Relaxed structures: Fm-3m NaCl(110) on I4/mmm Bi2O2Se(112)

5 cells of NaCl(110) on 3 of Bi2O2Se(112), with [001] along [1-10]; the film is strained by +2.4% and −1.0% in the plane and −0.9% along its normal. The learned potential PET-MAD placed the film on the substrate, for up to three pairs of terminations. DFT then relaxed up to 6 Å on each side of the interface, with the rest of the substrate held and the rest of the film rigid, and the same atoms of each slab alone.

The interface (54 Bi, 50 Cl, 50 Na, 54 O and 27 Se atoms), relaxed in r2SCAN+rVV10:
235
Lattice="5.4935 0 0 0 20.1024 0 0 0 53.76" pbc="T T F"
Bi 2.745 0.804 6.679
Bi 2.745 7.505 6.679
Bi 2.745 14.206 6.679
Se 5.486 2.231 7.04
O 1.435 5.794 7.017
O 4.054 5.794 7.016
Se 5.486 8.931 7.04
O 1.435 12.495 7.017
O 4.054 12.495 7.016
Se 5.486 15.632 7.04
O 1.435 19.196 7.017
O 4.054 19.196 7.016
Bi 2.744 4.15 7.651
Bi 2.744 10.851 7.651
Bi 2.744 17.552 7.651
Bi 5.492 6.309 8.603
Bi 5.492 13.01 8.603
Bi 5.492 19.71 8.603
Se 2.746 1.183 9.404
O 1.396 4.517 9.422
O 4.093 4.517 9.419
Se 2.746 7.884 9.404
O 1.396 11.218 9.422
O 4.093 11.218 9.419
Se 2.746 14.585 9.404
O 1.396 17.919 9.422
O 4.093 17.919 9.419
Bi 0.001 2.854 10.106
Bi 0.001 9.555 10.106
Bi 0.001 16.256 10.106
Bi 2.747 5.119 11.201
Bi 2.747 11.819 11.201
Bi 2.747 18.52 11.201
Se 0 0.055 11.937
O 1.373 3.405 11.937
O 4.12 3.405 11.937
Se 0 6.756 11.937
O 1.373 10.106 11.937
O 4.12 10.106 11.937
Se 0 13.456 11.937
O 1.373 16.807 11.937
O 4.12 16.807 11.937
Bi 2.747 1.692 12.672
Bi 2.747 8.393 12.672
Bi 2.747 15.093 12.672
Bi 0 3.993 13.706
Bi 0 10.693 13.706
Bi 0 17.394 13.706
O 1.373 2.279 14.442
O 4.12 2.279 14.442
Se 2.747 5.63 14.442
O 1.373 8.98 14.442
O 4.12 8.98 14.442
Se 2.747 12.33 14.442
O 1.373 15.681 14.442
O 4.12 15.681 14.442
Se 2.747 19.031 14.442
Bi 0 0.566 15.178
Bi 0 7.267 15.178
Bi 0 13.967 15.178
Bi 2.747 2.867 16.212
Bi 2.747 9.568 16.212
Bi 2.747 16.268 16.212
O 1.373 1.153 16.947
O 4.12 1.153 16.947
Se 0 4.504 16.947
O 1.373 7.854 16.947
O 4.12 7.854 16.947
Se 0 11.205 16.947
O 1.373 14.555 16.947
O 4.12 14.555 16.947
Se 0 17.905 16.947
Bi 2.747 6.141 17.683
Bi 2.747 12.842 17.683
Bi 2.747 19.542 17.683
Bi 0 1.741 18.717
Bi 0 8.441 18.717
Bi 0 15.142 18.717
O 1.373 0.027 19.453
O 4.12 0.027 19.453
Se 2.747 3.378 19.453
O 1.373 6.728 19.453
O 4.12 6.728 19.453
Se 2.747 10.079 19.453
O 1.373 13.429 19.453
O 4.12 13.429 19.453
Se 2.747 16.779 19.453
Bi 0 5.015 20.188
Bi 0 11.716 20.188
Bi 0 18.416 20.188
Bi 2.747 0.615 21.222
Bi 2.747 7.316 21.222
Bi 2.747 14.016 21.222
Se 0 2.252 21.958
O 1.373 5.602 21.958
O 4.12 5.602 21.958
Se 0 8.953 21.958
O 1.373 12.303 21.958
O 4.12 12.303 21.958
Se 0 15.653 21.958
O 1.373 19.004 21.958
O 4.12 19.004 21.958
Bi 2.747 3.925 22.676
Bi 2.748 10.618 22.687
Bi 2.748 17.309 22.668
Bi 0.001 6.18 23.761
Bi 0.001 12.854 23.781
Bi 0.001 19.56 23.765
Se 2.747 1.094 24.409
Se 2.748 7.784 24.358
O 1.386 4.481 24.472
O 4.109 4.481 24.471
O 1.387 11.177 24.496
O 4.109 11.176 24.496
Se 2.748 14.512 24.467
O 1.397 17.884 24.466
O 4.099 17.884 24.466
Bi 0.001 2.77 25.197
Bi 0.002 16.111 25.225
Bi 0.002 9.454 25.256
Bi 2.748 18.252 26.236
Bi 2.749 4.866 26.294
Bi 2.749 11.538 26.316
Se 0.001 0.003 26.946
O 1.392 3.229 26.876
O 4.105 3.229 26.877
O 1.423 9.883 26.901
O 4.075 9.883 26.902
Se 0.001 13.494 26.905
O 1.401 16.619 26.878
O 4.096 16.62 26.878
Se 0.002 6.715 27.009
Bi 2.748 1.505 27.162
Bi 2.749 8.143 27.158
Bi 2.749 14.912 27.292
Na 0.001 4.199 28.802
Na 0.002 16.87 28.879
Cl 2.748 4.588 29.439
Cl 2.748 12.42 29.52
Na 0.002 8.484 29.591
Na 0.001 12.455 29.601
Cl 2.748 16.502 29.711
Na 0 0.381 29.802
Cl 2.747 0.382 29.893
Cl 2.748 8.592 29.893
Cl 0 2.547 31.365
Cl 0.001 14.474 31.438
Na 2.747 2.606 31.469
Na 2.748 6.4 31.508
Cl 0.001 6.487 31.474
Cl 0.001 10.51 31.507
Na 2.748 14.472 31.503
Cl 0 18.439 31.48
Na 2.747 10.6 31.625
Na 2.747 18.449 31.646
Na 0.001 0.462 33.438
Na 0.001 4.497 33.403
Na 0.001 8.457 33.438
Na 0.001 16.465 33.415
Cl 2.747 0.468 33.48
Cl 2.748 4.463 33.479
Cl 2.748 8.492 33.496
Na 0.001 12.532 33.46
Cl 2.748 12.535 33.499
Cl 2.748 16.484 33.51
Cl 0.002 2.455 35.421
Na 2.748 2.455 35.421
Cl 0.002 6.476 35.421
Na 2.748 6.476 35.421
Cl 0.002 10.496 35.421
Na 2.748 10.496 35.421
Cl 0.002 14.517 35.421
Na 2.748 14.517 35.421
Cl 0.002 18.537 35.421
Na 2.748 18.537 35.421
Na 0.002 0.445 37.367
Cl 2.748 0.445 37.367
Na 0.002 4.466 37.367
Cl 2.748 4.466 37.367
Na 0.002 8.486 37.367
Cl 2.748 8.486 37.367
Na 0.002 12.507 37.367
Cl 2.748 12.507 37.367
Na 0.002 16.527 37.367
Cl 2.748 16.527 37.367
Cl 0.002 2.455 39.313
Na 2.748 2.455 39.313
Cl 0.002 6.476 39.313
Na 2.748 6.476 39.313
Cl 0.002 10.496 39.313
Na 2.748 10.496 39.313
Cl 0.002 14.517 39.313
Na 2.748 14.517 39.313
Cl 0.002 18.537 39.313
Na 2.748 18.537 39.313
Na 0.002 0.445 41.259
Cl 2.748 0.445 41.259
Na 0.002 4.466 41.259
Cl 2.748 4.466 41.259
Na 0.002 8.486 41.259
Cl 2.748 8.486 41.259
Na 0.002 12.507 41.259
Cl 2.748 12.507 41.259
Na 0.002 16.527 41.259
Cl 2.748 16.527 41.259
Cl 0.002 2.455 43.221
Na 2.747 2.456 43.172
Cl 0.002 6.475 43.221
Na 2.747 6.476 43.172
Cl 0.002 10.496 43.221
Na 2.747 10.496 43.172
Cl 0.002 14.516 43.221
Na 2.747 14.517 43.172
Cl 0.002 18.537 43.221
Na 2.747 18.538 43.172
Cl 2.751 0.445 45.127
Cl 2.751 4.466 45.127
Cl 2.751 8.486 45.127
Cl 2.751 12.507 45.127
Cl 2.751 16.527 45.127
Na 0.005 0.448 45.226
Na 0.005 4.469 45.226
Na 0.005 8.489 45.226
Na 0.005 12.51 45.226
Na 0.005 16.53 45.226
Na 2.748 2.454 46.908
Na 2.748 6.474 46.908
Na 2.748 10.495 46.908
Na 2.748 14.515 46.908
Na 2.748 18.535 46.908
Cl 0.004 2.455 47.119
Cl 0.004 6.476 47.119
Cl 0.004 10.496 47.119
Cl 0.004 14.517 47.119
Cl 0.004 18.537 47.119

The strained slab of Fm-3m NaCl(110) alone (50 Cl and 50 Na atoms), relaxed in r2SCAN+rVV10:
100
Lattice="5.4935 0 0 0 20.1024 0 0 0 30.72" pbc="T T F"
Cl 2.745 0.444 6.581
Cl 2.746 4.466 6.575
Cl 2.746 8.48 6.582
Cl 2.747 12.505 6.578
Cl 2.745 16.527 6.577
Na 5.488 0.442 6.788
Na 5.489 4.461 6.781
Na 5.489 8.485 6.792
Na 5.491 12.505 6.787
Na 5.49 16.53 6.784
Na 2.746 2.46 8.465
Na 2.746 6.471 8.466
Na 2.747 10.499 8.472
Na 2.746 14.517 8.461
Na 2.746 18.536 8.472
Cl 5.492 2.46 8.571
Cl 5.492 6.474 8.576
Cl 5.492 10.498 8.575
Cl 5.492 14.518 8.577
Cl 5.492 18.536 8.575
Na 0 0.447 10.536
Cl 2.746 0.445 10.489
Na 0 4.467 10.538
Cl 2.746 4.466 10.485
Na 0 8.487 10.537
Cl 2.747 8.486 10.489
Na 0 12.508 10.537
Cl 2.747 12.505 10.489
Na 0 16.527 10.537
Cl 2.747 16.527 10.485
Cl 0.001 2.456 12.448
Na 2.748 2.456 12.448
Cl 0.001 6.476 12.448
Na 2.748 6.476 12.448
Cl 0.001 10.497 12.448
Na 2.748 10.497 12.448
Cl 0.001 14.517 12.448
Na 2.748 14.517 12.448
Cl 0.001 18.538 12.448
Na 2.748 18.538 12.448
Na 0.001 0.446 14.394
Cl 2.748 0.446 14.394
Na 0.001 4.466 14.394
Cl 2.748 4.466 14.394
Na 0.001 8.487 14.394
Cl 2.748 8.487 14.394
Na 0.001 12.507 14.394
Cl 2.748 12.507 14.394
Na 0.001 16.528 14.394
Cl 2.748 16.528 14.394
Cl 0.001 2.456 16.34
Na 2.748 2.456 16.34
Cl 0.001 6.476 16.34
Na 2.748 6.476 16.34
Cl 0.001 10.497 16.34
Na 2.748 10.497 16.34
Cl 0.001 14.517 16.34
Na 2.748 14.517 16.34
Cl 0.001 18.538 16.34
Na 2.748 18.538 16.34
Na 0.001 0.446 18.286
Cl 2.748 0.446 18.286
Na 0.001 4.466 18.286
Cl 2.748 4.466 18.286
Na 0.001 8.487 18.286
Cl 2.748 8.487 18.286
Na 0.001 12.507 18.286
Cl 2.748 12.507 18.286
Na 0.001 16.528 18.286
Cl 2.748 16.528 18.286
Cl 0.001 2.455 20.247
Na 2.746 2.456 20.198
Cl 0.001 6.476 20.247
Na 2.746 6.477 20.198
Cl 0.001 10.496 20.247
Na 2.746 10.497 20.198
Cl 0.001 14.517 20.247
Na 2.746 14.518 20.198
Cl 0.001 18.538 20.247
Na 2.746 18.538 20.198
Cl 2.75 0.446 22.154
Cl 2.75 4.466 22.154
Cl 2.75 8.487 22.154
Cl 2.75 12.508 22.154
Cl 2.75 16.528 22.154
Na 0.004 0.449 22.252
Na 0.004 4.469 22.252
Na 0.004 8.49 22.252
Na 0.004 12.51 22.252
Na 0.004 16.531 22.252
Na 2.748 2.454 23.935
Na 2.748 6.475 23.935
Na 2.748 10.495 23.935
Na 2.748 14.516 23.935
Na 2.748 18.536 23.935
Cl 0.003 2.456 24.145
Cl 0.003 6.477 24.145
Cl 0.003 10.497 24.145
Cl 0.003 14.518 24.145
Cl 0.003 18.538 24.145
